Relaxed structures: P63/mmc PtSn(10-11) on P63/mmc PdTe(10-11)

3 cells of PtSn(10-11) on 3 of PdTe(10-11), with [2-1-1-3] along [2-1-1-3]; the film is strained by +4.5% and +0.0% in the plane and −1.6% along its normal. The learned potential PET-MAD placed the film on the substrate, for up to three pairs of terminations. DFT then relaxed up to 6 Å on each side of the interface, with the rest of the substrate held and the rest of the film rigid, and the same atoms of each slab alone.

The interface (24 Pd, 24 Pt, 24 Sn and 24 Te atoms), relaxed in r2SCAN+rVV10:
96
Lattice="2.085 6.7549 0 -10.4252 6.7549 0 0 0 35.84" pbc="T T F"
Te -2.09 1.889 6.967
Te -8.345 8.643 6.967
Te -4.175 8.643 6.967
Pd -4.172 3.632 7.439
Pd -0.002 3.632 7.439
Pd -6.257 10.387 7.439
Te -6.259 5.315 7.469
Te -2.089 5.315 7.469
Te -8.344 12.07 7.469
Pd -0.006 1.063 8.708
Pd -6.261 7.818 8.708
Pd -2.091 7.818 8.708
Te -4.169 3.468 10.131
Te 0.001 3.468 10.131
Te -6.254 10.223 10.131
Pd -6.256 5.323 10.229
Pd -2.086 5.323 10.229
Pd -8.341 12.078 10.229
Te -8.342 7.201 10.473
Te -4.172 7.201 10.473
Te -0.002 7.201 10.473
Pd -2.085 2.893 11.799
Pd -8.34 9.648 11.799
Pd -4.17 9.648 11.799
Te -8.356 12.223 12.979
Te -6.234 5.367 13.073
Te -2.081 5.415 13.095
Pd -8.31 7.2 13.25
Pd -4.147 7.17 13.281
Pd -0.006 7.199 13.323
Te -0.004 2.348 13.544
Te -6.238 9.037 13.531
Te -2.017 9.111 13.569
Pd -6.278 11.527 14.705
Pd -0.202 4.789 14.952
Pd -3.895 4.768 15.053
Te -4.07 7.36 16.023
Te -8.227 7.286 16.085
Te 0.057 7.249 16.237
Pd 0.189 2.264 16.344
Pd -1.964 9.003 16.409
Pd -6.209 9.215 16.399
Te -8.3 11.001 16.424
Te -6.153 4.045 16.809
Te -1.923 3.853 16.996
Pd -6.163 6.633 17.584
Pd -10.189 6.665 17.915
Pd -3.418 5.739 18.024
Pt -0.423 6.279 18.642
Pt -3.927 8.679 18.574
Pt -7.35 10.781 18.792
Sn -7.934 6.091 19.592
Sn -1.057 1.557 19.699
Sn -4.561 3.846 19.766
Pt -1.771 4.178 19.812
Pt -8.738 8.674 19.935
Pt -5.145 6.568 20.097
Sn 0.942 4.607 20.219
Sn -2.428 7.062 20.195
Sn -5.943 9.152 20.241
Pt -3.057 2.299 21.437
Pt -6.572 4.573 21.446
Pt -10.023 6.746 21.404
Sn -1.613 4.412 22.549
Sn -8.573 8.877 22.592
Sn -5.078 6.667 22.697
Pt 1.153 4.809 22.895
Pt -2.308 7.077 22.887
Pt -5.795 9.344 22.91
Sn 0.501 7.504 23.098
Sn -3.003 9.777 23.107
Sn -6.499 12.019 23.111
Pt -0.148 2.867 24.344
Pt -3.623 5.118 24.344
Pt -7.098 7.37 24.344
Sn 1.312 4.962 25.589
Sn -2.163 7.214 25.589
Sn -5.638 9.466 25.589
Pt 0.622 7.653 25.785
Pt -2.853 9.905 25.785
Pt -6.328 12.156 25.785
Sn -2.158 3.588 26.038
Sn -5.633 5.839 26.038
Sn -9.108 8.091 26.038
Pt -0.637 5.786 27.382
Pt -4.112 8.038 27.382
Pt -7.587 10.29 27.382
Sn -1.286 1.072 28.52
Sn -4.761 3.324 28.52
Sn -8.236 5.575 28.52
Pt -2.092 3.622 28.643
Pt -5.567 5.873 28.643
Pt -9.042 8.125 28.643
Sn 0.615 3.946 28.874
Sn -2.86 6.198 28.874
Sn -6.336 8.449 28.874

The strained slab of P63/mmc PtSn(10-11) alone (24 Pt and 24 Sn atoms), relaxed in r2SCAN+rVV10:
48
Lattice="2.085 6.7549 0 -10.4252 6.7549 0 0 0 23.04" pbc="T T F"
Pt -0.286 6.435 6.562
Pt -3.761 8.686 6.562
Pt -7.236 10.938 6.562
Sn -0.938 1.692 7.273
Sn -4.412 3.944 7.274
Sn -7.888 6.196 7.273
Pt -1.711 4.272 7.648
Pt -5.186 6.524 7.648
Pt -8.662 8.775 7.648
Sn 1.021 4.655 7.874
Sn -2.455 6.907 7.874
Sn -5.93 9.158 7.874
Pt -3.032 2.307 9.093
Pt -6.507 4.559 9.093
Pt -9.982 6.81 9.093
Sn -1.591 4.386 10.295
Sn -5.066 6.638 10.295
Sn -8.541 8.889 10.295
Pt 1.179 4.818 10.534
Pt -2.296 7.07 10.534
Pt -5.771 9.321 10.534
Sn 0.491 7.495 10.744
Sn -2.984 9.747 10.744
Sn -6.459 11.999 10.744
Pt -0.129 2.851 11.992
Pt -3.604 5.103 11.992
Pt -7.079 7.355 11.992
Sn 1.331 4.947 13.236
Sn -2.144 7.199 13.236
Sn -5.619 9.45 13.236
Pt 0.641 7.638 13.433
Pt -2.834 9.889 13.433
Pt -6.309 12.141 13.433
Sn -2.139 3.572 13.686
Sn -5.614 5.824 13.686
Sn -9.089 8.076 13.686
Pt -0.618 5.771 15.03
Pt -4.094 8.023 15.03
Pt -7.569 10.274 15.03
Sn -1.267 1.056 16.168
Sn -4.742 3.308 16.168
Sn -8.217 5.56 16.168
Pt -2.073 3.606 16.291
Pt -5.548 5.858 16.291
Pt -9.023 8.11 16.291
Sn 0.633 3.931 16.521
Sn -2.842 6.182 16.521
Sn -6.317 8.434 16.521

The interface (24 Pd, 24 Pt, 24 Sn and 24 Te atoms), relaxed in r2SCAN+rVV10:
96
Lattice="2.085 6.7549 0 -10.4252 6.7549 0 0 0 35.84" pbc="T T F"
Te -2.09 1.889 6.756
Te -8.345 8.643 6.756
Te -4.175 8.643 6.756
Pd -4.172 3.632 7.227
Pd -0.002 3.632 7.227
Pd -6.257 10.387 7.227
Te -6.259 5.315 7.258
Te -2.089 5.315 7.258
Te -8.344 12.07 7.258
Pd -0.006 1.063 8.497
Pd -6.261 7.818 8.497
Pd -2.091 7.818 8.497
Te -4.169 3.468 9.92
Te 0.001 3.468 9.92
Te -6.254 10.223 9.92
Pd -6.256 5.323 10.018
Pd -2.086 5.323 10.018
Pd -8.341 12.078 10.018
Te -8.342 7.201 10.261
Te -4.172 7.201 10.261
Te -0.002 7.201 10.261
Pd -2.085 2.893 11.588
Pd -8.34 9.648 11.588
Pd -4.17 9.648 11.588
Te -8.341 12.177 12.781
Te -6.258 5.39 12.873
Te -2.083 5.39 12.867
Pd -0.015 7.208 13.034
Pd -8.388 7.208 13.079
Pd -4.149 7.192 13.179
Te -0.01 2.361 13.292
Te -2.111 9.107 13.303
Te -6.252 9.018 13.367
Pd 0.022 4.836 14.636
Pd -6.21 11.48 14.622
Pd -4.324 4.686 14.77
Te -8.552 7.264 15.828
Te -0.035 7.434 15.812
Te -4.139 7.102 15.958
Pd -0.024 2.37 16.321
Pd -6.367 8.909 16.265
Te -8.34 10.88 16.331
Te -2.144 4.078 16.448
Te -4.052 10.257 16.556
Pd -6.394 6.051 16.653
Pd 1.899 6.452 17.701
Pd -1.044 6.213 17.845
Pd -1.897 8.884 17.767
Sn -6.775 8.838 18.92
Sn -3.352 6.759 19.014
Sn 0.386 4.429 19.086
Pt -2.485 4.087 19.198
Pt -9.585 8.567 19.211
Pt -6.011 6.253 19.334
Sn -1.847 1.392 19.396
Sn -5.241 3.702 19.486
Sn -8.681 5.931 19.458
Pt -4.657 8.403 20.643
Pt -1.202 6.021 20.743
Pt -8.019 10.501 20.66
Sn -2.647 3.899 21.87
Sn -6.098 6.203 21.949
Sn -9.579 8.421 21.872
Pt 0.157 7.977 22.139
Pt -3.328 10.239 22.191
Pt -6.838 12.493 22.171
Sn 0.835 5.258 22.367
Sn -2.672 7.55 22.375
Sn -6.108 9.809 22.413
Pt -0.626 3.184 23.597
Pt -4.092 5.437 23.618
Pt -7.587 7.695 23.614
Sn -0.001 7.842 24.847
Sn -3.476 10.093 24.847
Sn -6.951 12.345 24.847
Pt 0.696 5.162 25.073
Pt -2.779 7.414 25.073
Pt -6.255 9.665 25.073
Sn -2.081 4.727 25.32
Sn -5.556 6.979 25.32
Sn -9.031 9.23 25.32
Pt -0.063 0.381 26.53
Pt -3.538 2.633 26.53
Pt -7.013 4.884 26.53
Sn 0.524 4.991 27.748
Sn -2.951 7.242 27.748
Sn -6.426 9.494 27.748
Pt -2.216 4.596 27.976
Pt -5.692 6.848 27.976
Pt -9.167 9.1 27.976
Sn -1.448 2.006 28.345
Sn -4.923 4.257 28.345
Sn -8.398 6.509 28.345
Pt -0.795 6.745 29.094
Pt -4.27 8.996 29.094
Pt -7.745 11.248 29.094

The strained slab of P63/mmc PtSn(10-11) alone (24 Pt and 24 Sn atoms), relaxed in r2SCAN+rVV10:
48
Lattice="2.085 6.7549 0 -10.4252 6.7549 0 0 0 23.04" pbc="T T F"
Sn 0.132 4.285 6.424
Sn -3.343 6.537 6.424
Sn -6.818 8.788 6.424
Pt -2.592 3.924 6.771
Pt -6.067 6.176 6.771
Pt -9.543 8.428 6.771
Sn -1.795 1.36 6.884
Sn -5.27 3.612 6.884
Sn -8.745 5.864 6.884
Pt -1.165 6.057 8.015
Pt -4.64 8.309 8.015
Pt -8.115 10.561 8.014
Sn -2.658 3.894 9.365
Sn -6.133 6.146 9.365
Sn -9.608 8.398 9.365
Pt 0.117 7.938 9.605
Pt -3.358 10.19 9.605
Pt -6.833 12.442 9.605
Sn 0.797 5.247 9.786
Sn -2.678 7.499 9.786
Sn -6.153 9.751 9.786
Pt -0.659 3.157 11.061
Pt -4.135 5.409 11.061
Pt -7.61 7.66 11.061
Sn -0.04 7.81 12.28
Sn -3.515 10.062 12.28
Sn -6.99 12.313 12.28
Pt 0.657 5.131 12.506
Pt -2.818 7.382 12.506
Pt -6.293 9.634 12.506
Sn -2.12 4.696 12.752
Sn -5.595 6.947 12.752
Sn -9.07 9.199 12.752
Pt -0.102 0.35 13.963
Pt -3.577 2.601 13.963
Pt -7.052 4.853 13.963
Sn 0.485 4.959 15.181
Sn -2.99 7.211 15.181
Sn -6.465 9.463 15.181
Pt -2.255 4.565 15.408
Pt -5.731 6.816 15.408
Pt -9.206 9.068 15.408
Sn -1.487 1.974 15.778
Sn -4.962 4.226 15.778
Sn -8.437 6.478 15.778
Pt -0.834 6.713 16.527
Pt -4.309 8.965 16.527
Pt -7.784 11.216 16.527

The interface (24 Pd, 24 Pt, 24 Sn and 24 Te atoms), relaxed in r2SCAN+rVV10:
96
Lattice="2.085 6.7549 0 -10.4252 6.7549 0 0 0 35.84" pbc="T T F"
Pd -8.346 6 6.828
Pd -4.176 6 6.828
Pd -0.006 6 6.828
Te -2.085 1.748 7.482
Te -8.34 8.503 7.482
Te -4.17 8.503 7.482
Pd -4.169 3.429 7.91
Pd 0.001 3.429 7.91
Pd -6.254 10.184 7.91
Te -6.258 5.199 8.128
Te -2.088 5.199 8.128
Te -8.344 11.954 8.128
Pd -0.007 1.02 9.345
Pd -6.262 7.774 9.345
Pd -2.092 7.774 9.345
Te -4.17 3.455 10.733
Te 0 3.455 10.733
Te -6.255 10.21 10.733
Pd -6.257 5.342 10.913
Pd -2.087 5.342 10.913
Pd -8.342 12.096 10.913
Te -8.343 7.168 11.159
Te -4.173 7.168 11.159
Te -0.003 7.168 11.159
Pd -2.085 2.893 12.426
Pd -8.34 9.648 12.426
Pd -4.17 9.648 12.426
Te -6.299 5.344 13.743
Te -2.095 5.378 13.681
Pd -8.331 7.196 13.834
Te -8.342 12.142 13.762
Pd -4.238 7.12 13.953
Pd -0.02 7.193 13.992
Te -6.244 8.997 14.098
Te -2.159 9.002 14.176
Te -0.004 2.256 14.289
Pd -4.238 4.683 15.466
Pd -0.047 4.718 15.538
Pd -6.132 12.019 15.725
Pd -6.476 9.503 16.644
Te -0.311 7.142 16.833
Te -4.262 7.037 17.016
Te -8.261 7.62 16.962
Pd -0.259 2.072 17.052
Te -2.223 3.896 17.078
Pd -2.319 8.929 17.119
Te -4.283 10.786 17.35
Te -8.302 11.435 17.364
Pt -2.556 5.835 18.802
Pt -6.172 7.892 18.804
Pt 0.816 3.313 19.174
Sn -0.733 1.272 19.74
Sn -3.993 3.773 19.898
Sn -7.554 5.955 19.958
Pt -4.689 10.093 20.009
Pt -1.36 7.887 20.094
Pt -8.155 12.258 20.057
Sn -0.557 5.176 20.42
Sn -4.082 7.404 20.399
Sn -7.366 9.58 20.441
Pt -2 2.969 21.596
Pt -5.505 5.245 21.623
Pt -9.06 7.531 21.586
Sn -4.88 9.885 22.746
Sn -1.411 7.663 22.776
Sn -8.362 12.143 22.76
Pt -0.735 4.977 23.071
Pt -4.182 7.206 23.072
Pt -7.647 9.44 23.071
Sn -0.02 2.297 23.292
Sn -3.482 4.505 23.272
Sn -7.02 6.761 23.261
Pt 0.594 6.916 24.509
Pt -2.881 9.168 24.509
Pt -6.356 11.419 24.509
Sn -0.866 4.82 25.753
Sn -4.342 7.072 25.753
Sn -7.817 9.324 25.753
Pt -0.176 2.13 25.95
Pt -3.651 4.381 25.95
Pt -7.126 6.633 25.95
Sn -0.872 8.447 26.203
Sn -4.347 10.698 26.203
Sn -7.822 12.95 26.203
Pt 1.083 3.996 27.547
Pt -2.392 6.248 27.547
Pt -5.867 8.5 27.547
Sn -0.353 1.956 28.684
Sn -3.828 4.207 28.684
Sn -7.303 6.459 28.684
Pt -0.937 8.412 28.808
Pt -4.412 10.664 28.808
Pt -7.887 12.916 28.808
Sn -0.169 5.837 29.038
Sn -3.644 8.088 29.038
Sn -7.119 10.34 29.038
